Relaxed structures from a DFT study of interstitial H at the I2 stacking fault on (0001) in InN (P63mc)

They can include metastable forms and reference structures, such as a clean host or a free molecule. Learned potentials proposed many of the starting structures, and made any amorphous part.

A guest at one site (HIn96N96, charge +1), relaxed in r2SCAN:
193
Lattice="10.6427 -6.1446 0 0 12.2892 0 -1.7738 -1.0241 22.9259" pbc="T T T"
N 5.331 -3.069 2.15
N 8.876 -3.062 2.146
N 3.567 0 2.144
N 1.784 3.089 2.144
N 8.874 3.075 2.15
N 7.1 6.147 2.15
N 0.008 6.151 2.15
N 1.787 9.217 2.146
N 0.011 0.006 2.164
N 7.106 0.005 2.15
N 5.332 3.078 2.153
N 3.557 6.151 2.15
In 8.867 -5.108 2.818
In 3.558 -2.047 2.833
In 7.101 -2.042 2.836
In 1.802 1.04 2.799
In 5.335 1.03 2.835
In 8.878 1.028 2.838
In 0.006 4.104 2.833
In 3.56 4.105 2.835
In 7.105 4.102 2.842
In 1.783 7.17 2.836
In 5.329 7.174 2.838
In 0.01 10.232 2.818
N 8.882 -5.109 5
N 3.557 -2.047 5.007
N 7.104 -2.042 5.009
N 5.336 1.032 5.009
N 8.88 1.033 5.012
N 1.826 1.054 4.983
N 0.006 4.104 5.007
N 3.562 4.105 5.009
N 7.111 4.105 5.018
N 1.784 7.172 5.009
N 5.335 7.174 5.012
N 0.017 10.246 5
In 0.056 0.032 5.534
In 5.333 -3.068 5.698
In 8.876 -3.061 5.695
In 3.573 -0.002 5.683
In 7.107 0.007 5.694
In 1.785 3.095 5.683
In 5.334 3.079 5.697
In 8.884 3.077 5.699
In 0.009 6.152 5.698
In 3.559 6.151 5.694
In 7.107 6.155 5.699
In 1.787 9.217 5.695
H 9.639 5.565 7.464
N -0.161 -0.094 7.811
N 5.327 -3.078 7.869
N 8.861 -3.028 7.868
N 3.515 -0.013 7.859
N 7.08 0.013 7.866
N 1.747 3.05 7.859
N 5.323 3.073 7.868
N 8.887 3.085 7.878
N 3.552 6.124 7.866
N -0.002 6.152 7.869
N 7.115 6.153 7.878
N 1.808 9.188 7.868
In 3.563 -2.061 8.579
In 7.076 -2.022 8.576
In 1.81 1.045 8.58
In 5.31 1.028 8.567
In 8.859 1.021 8.57
In -0.003 4.115 8.579
In 3.546 4.084 8.567
In 7.096 4.097 8.577
In 1.787 7.138 8.576
In 5.314 7.161 8.57
In 8.775 -5 8.66
In 0.057 10.099 8.66
N 3.543 -2.053 10.746
N 7.086 -2.051 10.746
N 1.736 1.002 10.719
N 5.303 1.018 10.736
N 8.858 1.019 10.742
N -0.006 4.094 10.746
N 3.534 4.083 10.736
N 7.087 4.092 10.744
N 1.767 7.162 10.746
N 5.312 7.161 10.742
N 8.853 -5.115 10.789
N -0.003 10.224 10.789
In 3.532 2.039 11.449
In 7.063 -4.09 11.482
In 1.776 -1.038 11.473
In 5.314 -1.026 11.46
In 8.859 -1.028 11.457
In 7.082 2.041 11.451
In -0.011 2.057 11.473
In 1.769 5.114 11.46
In 5.309 5.112 11.451
In 8.854 5.112 11.463
In -0.01 8.161 11.482
In 3.539 8.186 11.457
N 7.084 -4.099 13.641
N 1.769 -1.026 13.632
N 5.315 -1.027 13.626
N 8.864 -1.03 13.625
N -0.004 2.044 13.632
N 3.534 2.04 13.612
N 7.086 2.043 13.619
N 1.769 5.116 13.626
N 5.313 5.115 13.619
N 8.862 5.116 13.627
N -0.008 8.184 13.641
N 3.54 8.19 13.625
In 5.31 -3.072 14.338
In 8.862 -3.076 14.336
In -0.008 -0.005 14.336
In 3.544 -0.003 14.335
In 7.09 -0.004 14.33
In 1.77 3.07 14.335
In 5.312 3.066 14.323
In 8.858 3.067 14.333
In -0.006 6.134 14.338
In 3.542 6.142 14.33
In 7.085 6.137 14.333
In 1.768 9.212 14.336
N 5.317 -3.073 16.499
N 8.866 -3.075 16.498
N -0.004 -0.002 16.497
N 3.545 -0.001 16.496
N 7.093 -0.002 16.493
N 1.772 3.07 16.496
N 5.317 3.069 16.487
N 8.864 3.071 16.495
N -0.003 6.141 16.499
N 3.545 6.143 16.493
N 7.092 6.141 16.495
N 1.77 9.215 16.498
In 7.092 -4.1 17.191
In 1.771 -1.025 17.193
In 5.32 -1.025 17.192
In 8.865 -1.026 17.192
In -0.002 2.046 17.193
In 3.546 2.047 17.192
In 7.091 2.047 17.19
In 1.773 5.119 17.192
In 5.318 5.117 17.19
In 8.865 5.118 17.193
In -0.004 8.191 17.191
In 3.544 8.19 17.192
N 7.096 -4.097 19.357
N 1.775 -1.023 19.359
N 5.323 -1.023 19.357
N 8.869 -1.023 19.357
N 0.002 2.048 19.359
N 3.55 2.049 19.356
N 7.096 2.049 19.356
N 1.776 5.121 19.357
N 5.323 5.12 19.356
N 8.87 5.121 19.359
N 0 8.193 19.357
N 3.549 8.192 19.357
In 5.322 -3.071 20.047
In 8.869 -3.071 20.046
In 3.55 0.001 20.048
In 7.096 0.001 20.048
In 1.777 3.073 20.048
In 5.323 3.073 20.048
In 0.001 6.144 20.047
In 3.549 6.145 20.048
In 1.775 9.216 20.046
In 0.001 0 20.051
In 8.869 3.073 20.05
In 7.096 6.144 20.05
N 5.325 -3.069 22.215
N 8.873 -3.068 22.215
N 0.005 0.003 22.223
N 3.555 0.004 22.216
N 7.1 0.003 22.216
N 1.782 3.076 22.216
N 5.326 3.075 22.216
N 8.873 3.075 22.221
N 0.005 6.146 22.215
N 3.553 6.147 22.216
N 7.1 6.147 22.221
N 1.78 9.217 22.215
In 3.554 -4.095 22.904
In 7.1 -4.091 22.9
In -1.769 -1.022 22.909
In 1.784 -1.024 22.897
In 5.328 -1.021 22.905
In 7.098 2.05 22.903
In 0.006 2.057 22.897
In 3.554 2.051 22.906
In -1.769 5.125 22.904
In 1.78 5.124 22.905
In 5.324 5.122 22.903
In 0.007 8.193 22.9

A guest at one site (HIn96N96, charge +1), relaxed in r2SCAN:
193
Lattice="10.6427 -6.1446 0 0 12.2892 0 -1.7738 -1.0241 22.9259" pbc="T T T"
N 5.313 -3.067 2.154
N 8.858 -3.067 2.152
N -0.008 0.004 2.162
N 3.538 0.004 2.16
N 7.086 0.004 2.154
N 1.766 3.076 2.161
N 5.316 3.075 2.153
N 8.859 3.074 2.151
N 7.084 6.147 2.152
N -0.009 6.152 2.153
N 3.54 6.151 2.152
N 1.768 9.219 2.152
In 8.855 -5.114 2.834
In 3.539 -2.045 2.842
In 7.085 -2.043 2.843
In 1.766 1.028 2.849
In 5.314 1.028 2.842
In 8.859 1.028 2.842
In -0.013 4.104 2.834
In 3.544 4.104 2.834
In 7.088 4.1 2.841
In 1.766 7.172 2.841
In 5.312 7.174 2.841
In -0.009 10.238 2.833
N 8.845 -5.111 5.005
N 3.535 -2.043 5.015
N 7.08 -2.041 5.015
N 1.758 1.032 5.033
N 5.309 1.031 5.015
N 8.853 1.03 5.013
N -0.021 4.111 5.006
N 3.545 4.11 5.005
N 7.083 4.102 5.012
N 1.762 7.175 5.013
N 5.308 7.178 5.013
N -0.014 10.235 5.005
In 5.309 -3.066 5.702
In 8.854 -3.064 5.695
In -0.034 -0.007 5.662
In 3.544 0.001 5.696
In 7.082 0.006 5.702
In 1.762 3.104 5.662
In 5.31 3.079 5.699
In 8.853 3.075 5.7
In 7.076 6.149 5.697
In -0.014 6.157 5.697
In 3.536 6.155 5.7
In 1.761 9.222 5.699
N -0.051 -0.012 7.844
N 1.758 3.121 7.844
N 5.303 -3.059 7.875
N 8.855 -3.065 7.87
N 3.515 0.018 7.887
N 7.073 0.008 7.876
N 5.307 3.08 7.872
N 8.854 3.078 7.873
N 7.073 6.149 7.87
N -0.015 6.161 7.871
N 3.534 6.154 7.873
N 1.759 9.224 7.872
In 1.697 1.067 8.373
In 8.837 -5.114 8.549
In -0.023 4.119 8.549
In 3.527 -2.044 8.567
In 7.079 -2.04 8.564
In 5.307 1.039 8.567
In 8.851 1.031 8.562
In 3.544 4.11 8.563
In 7.082 4.102 8.565
In 1.762 7.176 8.565
In 5.306 7.18 8.562
In -0.014 10.236 8.563
H 2.748 0.462 10.25
N 8.901 -5.136 10.729
N 7.098 -2.051 10.741
N 1.937 0.929 10.69
N 8.869 1.004 10.739
N 0.028 4.075 10.73
N 3.556 4.13 10.741
N 7.093 4.089 10.742
N 1.778 7.173 10.742
N 5.338 7.177 10.738
N -0.025 10.216 10.741
N 3.538 -2.043 10.75
N 5.311 1.029 10.75
In 7.108 -4.095 11.447
In 8.873 -1.037 11.447
In -0.029 2.064 11.446
In 1.732 -1.16 11.534
In 5.324 -1.027 11.457
In 7.107 2.04 11.451
In 3.643 2.151 11.535
In 1.78 5.136 11.457
In 5.341 5.141 11.454
In 8.858 5.106 11.457
In -0.008 8.164 11.454
In 3.56 8.185 11.451
N 7.115 -4.105 13.615
N 5.331 -1.031 13.624
N 8.885 -1.039 13.615
N 0.04 2.024 13.587
N 7.107 2.039 13.622
N 1.782 5.116 13.624
N 5.332 5.114 13.624
N 8.876 5.114 13.623
N 0.009 8.185 13.623
N 3.561 8.185 13.622
N 1.779 -1.043 13.666
N 3.565 2.051 13.666
In 5.337 -3.081 14.328
In 8.888 -3.085 14.321
In 0 -0.014 14.344
In 3.564 -0.011 14.339
In 7.109 -0.011 14.328
In 1.785 3.078 14.344
In 8.88 3.064 14.333
In 0.007 6.138 14.334
In 3.559 6.138 14.333
In 7.104 6.14 14.334
In 5.354 3.076 14.356
In 1.785 9.185 14.356
N 5.331 -3.079 16.49
N 8.884 -3.083 16.48
N 0.005 -0.003 16.499
N 3.554 -0.005 16.498
N 7.104 -0.007 16.49
N 1.777 3.067 16.499
N 5.333 3.069 16.51
N 8.876 3.068 16.495
N 0.006 6.139 16.495
N 3.554 6.138 16.495
N 7.102 6.14 16.494
N 1.781 9.207 16.51
In 7.106 -4.1 17.19
In 1.78 -1.03 17.196
In 5.33 -1.03 17.192
In 8.876 -1.034 17.19
In 0.007 2.042 17.204
In 3.554 2.043 17.196
In 7.107 2.039 17.199
In 1.78 5.118 17.197
In 5.329 5.12 17.2
In 8.873 5.114 17.198
In 0.003 8.185 17.201
In 3.56 8.186 17.198
N 7.1 -4.098 19.355
N 1.775 -1.026 19.359
N 5.323 -1.027 19.356
N 8.871 -1.03 19.353
N 0.002 2.045 19.364
N 3.549 2.046 19.359
N 7.099 2.044 19.361
N 1.776 5.118 19.36
N 5.324 5.12 19.362
N 8.871 5.118 19.361
N 0.001 8.19 19.363
N 3.551 8.19 19.36
In 5.325 -3.074 20.052
In 8.871 -3.074 20.057
In 0.002 -0.003 20.058
In 3.549 -0.003 20.054
In 7.097 -0.005 20.052
In 1.776 3.07 20.057
In 5.324 3.07 20.052
In 8.871 3.071 20.058
In 0 6.141 20.053
In 3.549 6.143 20.055
In 7.098 6.144 20.056
In 1.776 9.215 20.054
N 5.318 -3.071 22.218
N 8.866 -3.072 22.223
N -0.003 0.001 22.224
N 3.544 -0.001 22.22
N 7.091 -0.001 22.218
N 1.77 3.073 22.223
N 5.318 3.073 22.218
N 8.866 3.074 22.224
N -0.004 6.145 22.218
N 3.544 6.146 22.22
N 7.093 6.145 22.222
N 1.771 9.219 22.22
In 8.866 -7.167 22.916
In 7.09 -4.095 22.91
In 1.77 -1.023 22.914
In 5.318 -1.024 22.911
In 8.865 -1.022 22.911
In -0.003 2.048 22.915
In 3.545 2.048 22.91
In 7.09 2.048 22.908
In 1.77 5.123 22.91
In 5.317 5.12 22.909
In -0.002 8.193 22.909
In 3.545 8.194 22.911

A guest at one site (HIn96N96, charge +1), relaxed in r2SCAN:
193
Lattice="10.6427 -6.1446 0 0 12.2892 0 -1.7738 -1.0241 22.9259" pbc="T T T"
N 5.319 -3.071 2.152
N 8.87 -3.074 2.155
N 0.002 0.001 2.16
N 3.544 0.001 2.16
N 7.092 0.001 2.152
N 1.773 3.069 2.16
N 5.319 3.071 2.156
N 8.87 3.073 2.152
N 0 6.142 2.152
N 3.547 6.142 2.152
N 7.097 6.145 2.152
N 1.773 9.219 2.155
In 8.869 -5.121 2.843
In 3.547 -2.048 2.843
In 7.095 -2.049 2.835
In 5.32 1.023 2.844
In 8.868 1.024 2.834
In 0 4.096 2.843
In 3.546 4.096 2.844
In 7.094 4.096 2.835
In 1.773 7.169 2.835
In 5.321 7.168 2.834
In -0.001 10.241 2.843
In 1.773 1.024 2.854
N 8.87 -5.123 5.02
N 7.097 -2.05 5.005
N 3.548 -2.046 5.02
N 1.773 1.024 5.038
N 5.319 1.021 5.02
N 8.868 1.024 5.005
N 0.003 4.096 5.02
N 3.544 4.096 5.02
N 7.092 4.095 5.006
N 1.773 7.171 5.005
N 5.321 7.168 5.005
N -0.002 10.244 5.02
In 5.326 -3.075 5.691
In 8.867 -3.072 5.696
In -0.005 -0.003 5.705
In 3.552 -0.003 5.706
In 7.099 -0.004 5.691
In 1.773 3.077 5.706
In 5.322 3.073 5.697
In 8.863 3.07 5.691
In 7.09 6.141 5.691
In 0 6.15 5.691
In 3.546 6.15 5.691
In 1.773 9.215 5.696
N 5.328 -3.074 7.861
N 8.869 -3.073 7.869
N 0.003 0.002 7.908
N 3.544 0.001 7.908
N 7.099 -0.006 7.861
N 1.773 3.068 7.908
N 5.32 3.072 7.869
N 8.862 3.071 7.861
N 7.09 6.139 7.861
N 0.002 6.151 7.861
N 3.545 6.151 7.861
N 1.773 9.217 7.869
In 1.773 1.024 8.495
In 8.847 -5.117 8.555
In 3.555 -2.069 8.555
In 7.095 -2.049 8.563
In 5.342 1.027 8.555
In 8.868 1.024 8.555
In -0.014 4.113 8.555
In 3.561 4.113 8.555
In 7.094 4.096 8.563
In 1.773 7.169 8.563
In 5.321 7.168 8.555
In -0.008 10.22 8.555
N 8.83 -5.129 10.727
N 3.573 -2.078 10.727
N 7.093 -2.048 10.737
N 5.359 1.015 10.727
N 8.868 1.024 10.728
N -0.012 4.134 10.727
N 3.559 4.133 10.727
N 7.096 4.097 10.737
N 1.773 7.166 10.737
N 5.321 7.168 10.728
N -0.027 10.212 10.727
N 1.773 1.024 10.966
In 1.773 -1.191 11.438
In -0.145 2.131 11.438
In 3.691 2.131 11.438
In 7.067 -4.088 11.452
In 5.325 -1.027 11.451
In 8.847 -1.005 11.452
In 7.122 2.056 11.452
In 1.773 5.125 11.451
In 5.342 5.139 11.452
In 8.864 5.118 11.451
In -0.007 8.164 11.452
In 3.553 8.164 11.452
H 1.773 1.024 12
N 7.094 -4.097 13.62
N 1.773 -1.027 13.598
N 5.323 -1.026 13.617
N 8.868 -1.025 13.62
N -0.003 2.049 13.598
N 3.548 2.049 13.598
N 7.094 2.048 13.62
N 1.773 5.123 13.617
N 5.321 5.12 13.62
N 8.865 5.118 13.616
N -0.001 8.192 13.62
N 3.546 8.192 13.62
In 5.32 -3.074 14.33
In 8.863 -3.07 14.336
In -0.007 -0.004 14.319
In 3.552 -0.004 14.319
In 7.094 0 14.33
In 1.773 3.078 14.319
In 5.325 3.074 14.336
In 8.869 3.071 14.33
In -0.002 6.144 14.33
In 3.547 6.144 14.33
In 7.094 6.145 14.33
In 1.773 9.211 14.336
N 5.32 -3.072 16.492
N 8.868 -3.073 16.494
N 0 0 16.479
N 3.545 0 16.48
N 7.093 0 16.492
N 1.773 3.07 16.48
N 5.32 3.071 16.494
N 8.868 3.072 16.491
N -0.001 6.143 16.492
N 3.546 6.143 16.492
N 7.095 6.144 16.491
N 1.773 9.217 16.494
In 7.093 -4.097 17.192
In 1.772 -1.023 17.188
In 5.318 -1.024 17.189
In 8.867 -1.024 17.192
In 0.001 2.046 17.188
In 3.545 2.046 17.188
In 7.095 2.048 17.192
In 1.773 5.118 17.189
In 5.321 5.121 17.192
In 8.87 5.121 17.189
In -0.002 8.191 17.192
In 3.547 8.191 17.192
N 7.094 -4.097 19.356
N 1.772 -1.024 19.352
N 5.319 -1.024 19.354
N 8.868 -1.025 19.356
N 0 2.047 19.352
N 3.546 2.047 19.353
N 7.094 2.048 19.357
N 1.773 5.118 19.354
N 5.321 5.12 19.356
N 8.87 5.121 19.353
N -0.001 8.192 19.356
N 3.546 8.192 19.357
In 5.32 -3.073 20.051
In 8.869 -3.074 20.05
In -0.001 0 20.052
In 3.545 -0.001 20.051
In 7.093 -0.001 20.05
In 1.772 3.07 20.051
In 5.319 3.071 20.05
In 8.868 3.073 20.051
In -0.001 6.144 20.051
In 3.546 6.143 20.05
In 7.096 6.144 20.051
In 1.772 9.218 20.05
N 5.321 -3.073 22.219
N 8.87 -3.075 22.218
N -0.001 0 22.22
N 3.545 -0.001 22.219
N 7.094 -0.001 22.218
N 1.771 3.07 22.219
N 5.319 3.071 22.218
N 8.868 3.074 22.219
N -0.001 6.145 22.219
N 3.546 6.144 22.218
N 7.096 6.143 22.219
N 1.772 9.219 22.218
In 7.095 -4.098 22.909
In -1.773 -1.024 22.913
In 1.772 -1.024 22.914
In 5.319 -1.024 22.908
In 8.868 -1.026 22.907
In -0.001 2.046 22.914
In 3.546 2.047 22.91
In 7.095 2.048 22.907
In 1.773 5.119 22.908
In 5.321 5.12 22.907
In -0.001 8.194 22.909
In 3.546 8.193 22.907

A guest at one site (HIn96N96, charge +1), relaxed in r2SCAN:
193
Lattice="10.6427 -6.1446 0 0 12.2892 0 -1.7738 -1.0241 22.9259" pbc="T T T"
N 5.32 -3.072 2.155
N 8.868 -3.072 2.154
N 0 0.001 2.154
N 3.546 0.001 2.156
N 7.093 0 2.156
N 1.773 3.071 2.156
N 5.319 3.072 2.158
N 8.868 3.072 2.156
N -0.001 6.144 2.155
N 3.547 6.143 2.156
N 7.094 6.144 2.156
N 1.773 9.217 2.154
In 8.869 -5.121 2.845
In 3.546 -2.048 2.846
In 7.094 -2.048 2.845
In 1.773 1.024 2.849
In 5.32 1.024 2.849
In 8.868 1.023 2.846
In 0 4.096 2.846
In 3.546 4.096 2.849
In 7.093 4.096 2.847
In 1.773 7.168 2.845
In 5.32 7.169 2.846
In -0.001 10.242 2.845
N 8.869 -5.122 5.015
N 3.547 -2.045 5.016
N 7.095 -2.047 5.015
N 1.774 1.025 5.02
N 5.319 1.024 5.02
N 8.867 1.023 5.016
N 0.002 4.095 5.016
N 3.546 4.095 5.02
N 7.092 4.095 5.017
N 1.774 7.168 5.015
N 5.319 7.168 5.016
N -0.001 10.242 5.015
In 5.32 -3.072 5.7
In 8.869 -3.073 5.699
In 0 0 5.704
In 3.547 0.001 5.708
In 7.093 0 5.704
In 1.773 3.072 5.708
In 5.32 3.072 5.708
In 8.868 3.072 5.699
In 0 6.144 5.7
In 3.547 6.143 5.704
In 7.094 6.144 5.699
In 1.773 9.217 5.699
N 5.32 -3.071 7.87
N 8.87 -3.073 7.87
N 0.003 0.002 7.879
N 3.547 0.002 7.885
N 7.091 0.002 7.879
N 1.775 3.071 7.885
N 5.318 3.071 7.885
N 8.867 3.072 7.87
N 0 6.144 7.87
N 3.547 6.141 7.879
N 7.093 6.144 7.87
N 1.773 9.218 7.87
In 8.865 -5.121 8.557
In 3.547 -2.052 8.561
In 7.096 -2.051 8.557
In 1.771 1.023 8.567
In 5.322 1.023 8.567
In 8.871 1.023 8.557
In -0.004 4.098 8.561
In 3.547 4.099 8.567
In 7.097 4.098 8.561
In 1.772 7.171 8.557
In 5.322 7.171 8.557
In -0.003 10.238 8.557
N 8.865 -5.125 10.733
N 3.547 -2.049 10.74
N 7.1 -2.049 10.733
N 8.872 1.02 10.733
N -0.001 4.097 10.74
N 7.095 4.097 10.74
N 1.775 7.174 10.733
N 5.319 7.174 10.733
N -0.006 10.24 10.733
N 1.776 1.026 10.773
N 5.317 1.026 10.773
N 3.547 4.093 10.773
In 7.094 -4.097 11.431
In 1.766 -1.042 11.431
In 5.327 -1.042 11.431
In 8.867 -1.024 11.44
In 3.547 2.048 11.378
In -0.02 2.051 11.431
In 7.113 2.051 11.431
In 1.761 5.135 11.431
In 5.332 5.135 11.431
In 8.869 5.121 11.44
In -0.001 8.192 11.431
In 3.547 8.191 11.44
N 7.094 -4.097 13.604
N 1.747 -1.053 13.604
N 5.346 -1.053 13.604
N 8.865 -1.023 13.615
N -0.039 2.04 13.604
N 7.131 2.04 13.604
N 8.871 5.122 13.615
N 1.761 5.157 13.604
N 5.332 5.157 13.604
N -0.001 8.192 13.604
N 3.546 8.189 13.615
N 3.546 2.048 13.759
In 5.327 -3.101 14.325
In 8.84 -3.064 14.325
In 3.546 -0.166 14.311
In -0.004 -0.002 14.328
In 7.096 -0.002 14.328
In 8.895 3.08 14.325
In 1.629 3.155 14.311
In 5.463 3.155 14.311
In 3.546 6.147 14.328
In -0.023 6.164 14.325
In 7.115 6.164 14.325
In 1.766 9.188 14.325
H 3.546 2.047 14.788
N 5.32 -3.073 16.488
N 8.867 -3.072 16.488
N 0 0 16.488
N 3.546 0.004 16.466
N 7.092 0.001 16.488
N 1.777 3.07 16.466
N 5.316 3.07 16.466
N 8.867 3.072 16.488
N -0.002 6.144 16.488
N 3.546 6.143 16.488
N 7.094 6.144 16.488
N 1.773 9.216 16.488
In 7.094 -4.097 17.195
In 1.771 -1.025 17.191
In 5.322 -1.025 17.191
In 8.867 -1.024 17.192
In -0.003 2.047 17.191
In 3.546 2.048 17.223
In 7.095 2.047 17.191
In 1.773 5.122 17.191
In 5.32 5.122 17.191
In 8.868 5.12 17.192
In -0.001 8.192 17.195
In 3.546 8.192 17.192
N 7.094 -4.097 19.356
N 1.774 -1.023 19.352
N 5.318 -1.023 19.352
N 8.867 -1.024 19.354
N 0 2.049 19.352
N 3.546 2.048 19.364
N 7.092 2.049 19.352
N 1.773 5.118 19.352
N 5.32 5.118 19.352
N 8.868 5.12 19.354
N -0.001 8.193 19.356
N 3.546 8.192 19.354
In 5.319 -3.073 20.054
In 8.868 -3.072 20.054
In -0.001 0 20.053
In 3.546 -0.006 20.061
In 7.093 0 20.054
In 1.768 3.075 20.061
In 5.324 3.075 20.061
In 8.867 3.072 20.054
In -0.002 6.144 20.054
In 3.546 6.144 20.054
In 7.094 6.144 20.054
In 1.773 9.217 20.054
N 5.32 -3.072 22.218
N 8.868 -3.073 22.218
N -0.001 0 22.217
N 3.546 0 22.221
N 7.093 0 22.218
N 1.772 3.072 22.221
N 5.32 3.072 22.222
N 8.867 3.072 22.218
N -0.001 6.144 22.218
N 3.546 6.144 22.218
N 7.093 6.144 22.218
N 1.772 9.217 22.218
In 7.094 -4.097 22.913
In 1.771 -1.024 22.916
In 5.321 -1.025 22.916
In 8.868 -1.025 22.913
In -0.002 2.047 22.916
In 3.546 2.048 22.918
In 7.095 2.047 22.916
In 1.772 5.121 22.916
In 5.32 5.121 22.916
In 8.868 5.12 22.913
In -0.001 8.193 22.913
In 3.546 8.193 22.913

A guest at one site (HIn96N96, charge +1), relaxed in r2SCAN:
193
Lattice="10.6427 -6.1446 0 0 12.2892 0 -1.7738 -1.0241 22.9259" pbc="T T T"
N 5.318 -3.07 2.156
N 8.866 -3.07 2.156
N -0.004 0.001 2.158
N 3.543 0.001 2.156
N 7.092 0.001 2.156
N 1.77 3.074 2.159
N 5.318 3.073 2.158
N 8.865 3.073 2.155
N -0.004 6.145 2.154
N 3.543 6.146 2.158
N 7.091 6.146 2.154
N 1.77 9.217 2.155
In 8.863 -5.118 2.844
In 3.544 -2.047 2.846
In 7.092 -2.047 2.848
In 1.77 1.025 2.848
In 5.318 1.025 2.846
In 8.865 1.025 2.846
In -0.005 4.099 2.848
In 3.544 4.098 2.849
In 7.092 4.098 2.846
In 1.768 7.17 2.846
In 5.319 7.171 2.845
In -0.004 10.24 2.844
N 8.857 -5.115 5.013
N 3.54 -2.045 5.015
N 7.087 -2.044 5.016
N 1.764 1.026 5.019
N 5.314 1.027 5.016
N 8.861 1.027 5.015
N -0.01 4.102 5.017
N 3.54 4.102 5.019
N 7.088 4.1 5.015
N 1.762 7.175 5.014
N 5.315 7.175 5.012
N -0.01 10.242 5.012
In 5.314 -3.067 5.703
In 8.86 -3.069 5.705
In -0.015 0 5.692
In 3.541 0.003 5.7
In 7.088 0.003 5.703
In 1.763 3.077 5.697
In 5.316 3.075 5.7
In 8.86 3.075 5.703
In -0.009 6.15 5.705
In 7.085 6.148 5.702
In 3.539 6.156 5.693
In 1.765 9.223 5.702
N 5.311 -3.063 7.874
N 8.857 -3.067 7.877
N -0.026 -0.002 7.863
N 3.537 0.007 7.874
N 7.085 0.005 7.876
N 1.761 3.079 7.872
N 5.31 3.077 7.874
N 8.855 3.076 7.874
N 7.079 6.149 7.873
N -0.011 6.152 7.877
N 3.535 6.167 7.863
N 1.761 9.228 7.873
In 1.745 1.02 8.525
In 3.537 4.122 8.525
In 8.85 -5.117 8.561
In 3.536 -2.042 8.562
In 7.083 -2.042 8.566
In 5.315 1.027 8.557
In 8.857 1.03 8.567
In -0.014 4.104 8.561
In 7.084 4.102 8.562
In 1.761 7.182 8.561
In 5.31 7.179 8.563
In -0.015 10.244 8.563
N 8.847 -5.118 10.74
N 3.534 -2.041 10.742
N 7.076 -2.034 10.746
N 1.725 1.015 10.714
N 8.847 1.033 10.746
N -0.015 4.105 10.743
N 3.531 4.142 10.714
N 7.081 4.104 10.742
N 1.76 7.185 10.74
N 5.308 7.178 10.742
N -0.015 10.247 10.742
N 5.287 1.043 10.755
In 3.471 2.091 11.265
In 7.08 -4.085 11.437
In 1.76 -1.028 11.436
In 5.301 -1.018 11.444
In 8.851 -1.015 11.443
In -0.032 2.055 11.425
In 7.079 2.062 11.444
In 1.752 5.144 11.425
In 5.317 5.133 11.436
In 8.856 5.125 11.442
In -0.018 8.2 11.438
In 3.537 8.201 11.442
H 4.531 1.481 13.148
N 7.113 -4.086 13.614
N 1.748 -1.05 13.614
N 5.311 -1.017 13.628
N 8.869 -1.025 13.62
N 0.033 2.032 13.606
N 3.711 1.953 13.565
N 7.082 2.053 13.628
N 1.803 5.1 13.606
N 8.865 5.112 13.619
N 5.33 5.155 13.614
N -0.001 8.171 13.614
N 3.552 8.199 13.619
In 5.336 -3.078 14.323
In 8.883 -3.071 14.32
In -0.01 -0.017 14.329
In 7.096 -0.001 14.336
In 1.745 3.089 14.319
In 8.88 3.062 14.324
In 0.005 6.131 14.32
In 3.557 6.161 14.329
In 7.114 6.166 14.326
In 1.764 9.188 14.326
In 3.502 -0.139 14.41
In 5.417 3.18 14.411
N 5.334 -3.078 16.489
N 8.891 -3.08 16.483
N 0.007 -0.009 16.491
N 3.548 -0.02 16.536
N 7.103 -0.006 16.498
N 1.812 3.049 16.454
N 5.338 3.081 16.537
N 8.88 3.063 16.489
N 0.017 6.128 16.483
N 3.558 6.142 16.491
N 7.104 6.142 16.49
N 1.78 9.209 16.49
In 7.112 -4.098 17.191
In 1.761 -1.044 17.221
In 5.342 -1.04 17.211
In 8.882 -1.032 17.19
In 0.017 2.037 17.186
In 3.57 2.034 17.208
In 7.119 2.037 17.211
In 1.791 5.11 17.186
In 5.332 5.141 17.221
In 8.873 5.112 17.194
In 0.009 8.178 17.191
In 3.557 8.192 17.194
N 0.013 2.046 19.346
N 1.781 5.109 19.346
N 7.104 -4.099 19.354
N 1.775 -1.031 19.374
N 5.329 -1.03 19.368
N 8.876 -1.029 19.352
N 3.555 2.043 19.362
N 7.103 2.043 19.368
N 5.327 5.122 19.374
N 8.874 5.116 19.356
N 0.006 8.185 19.354
N 3.553 8.189 19.356
In 5.328 -3.081 20.059
In 8.879 -3.076 20.052
In 0.001 0 20.06
In 3.553 -0.007 20.062
In 7.104 -0.006 20.062
In 1.781 3.067 20.063
In 5.329 3.07 20.061
In 8.879 3.069 20.06
In 0.007 6.137 20.052
In 3.548 6.143 20.06
In 7.105 6.145 20.062
In 1.778 9.207 20.062
N 5.323 -3.075 22.221
N 8.872 -3.074 22.216
N 0 0.001 22.222
N 3.548 -0.002 22.224
N 7.097 -0.003 22.223
N 1.775 3.07 22.223
N 5.322 3.07 22.223
N 8.871 3.071 22.222
N 0.002 6.141 22.216
N 3.546 6.143 22.221
N 7.097 6.144 22.224
N 1.774 9.214 22.223
In 3.549 -4.097 22.917
In 7.098 -4.096 22.916
In 1.773 -1.026 22.916
In 5.323 -1.027 22.916
In 0 2.048 22.92
In 3.549 2.046 22.919
In 7.097 2.046 22.915
In -1.771 5.118 22.915
In 1.774 5.119 22.919
In 5.322 5.12 22.914
In 0.001 8.189 22.915
In -1.773 11.264 22.919
